Relaxed crystal structures

Y3PtAl3Ge2 (P-62m), relaxed in r2SCAN:
{"group": "P-62m", "cell": {"a": 6.973, "c": 4.227}, "sites": [["Y", "3f", 0.4147, 0, 0], ["Pt", "1a", 0, 0, 0], ["Al", "3g", 0.7693, 0, 0.5], ["Ge", "2d", "1/3", "2/3", 0.5]]}

ThPtAl4 (Cmcm), relaxed in r2SCAN:
{"group": "Cmcm", "cell": {"a": 4.239, "b": 15.873, "c": 6.815}, "sites": [["Th", "4c", 0, 0.3869, 0.25], ["Pt", "4c", 0, 0.7265, 0.25], ["Al", "4a", 0, 0, 0], ["Al", "4c", 0, 0.5739, 0.25], ["Al", "8f", 0, 0.1855, 0.055]]}

PtCu5Al2 (Pbam), relaxed in r2SCAN:
{"group": "Pbam", "cell": {"a": 5.235, "b": 10.505, "c": 3.66}, "sites": [["Pt", "2a", 0, 0, 0], ["Cu", "2c", 0, 0.5, 0], ["Cu", "4g", 0.0108, 0.2543, 0], ["Cu", "4h", 0.2337, 0.6325, 0.5], ["Al", "4h", 0.2395, 0.877, 0.5]]}

PtCu5Al2 (P-4m2), relaxed in r2SCAN:
{"group": "P-4m2", "cell": {"a": 3.744, "c": 7.176}, "sites": [["Pt", "1a", 0, 0, 0], ["Cu", "1b", 0.5, 0.5, 0], ["Cu", "1c", 0.5, 0.5, 0.5], ["Cu", "1d", 0, 0, 0.5], ["Cu", "2g", 0, 0.5, 0.2624], ["Al", "2g", 0, 0.5, 0.7498]]}

ThPtAl3 (I4mm), relaxed in r2SCAN:
{"group": "I4mm", "cell": {"a": 4.298, "c": 10.658}, "sites": [["Th", "2a", 0, 0, 0], ["Pt", "2a", 0, 0, 0.3579], ["Al", "2a", 0, 0, 0.5853], ["Al", "4b", 0, 0.5, 0.2413]]}
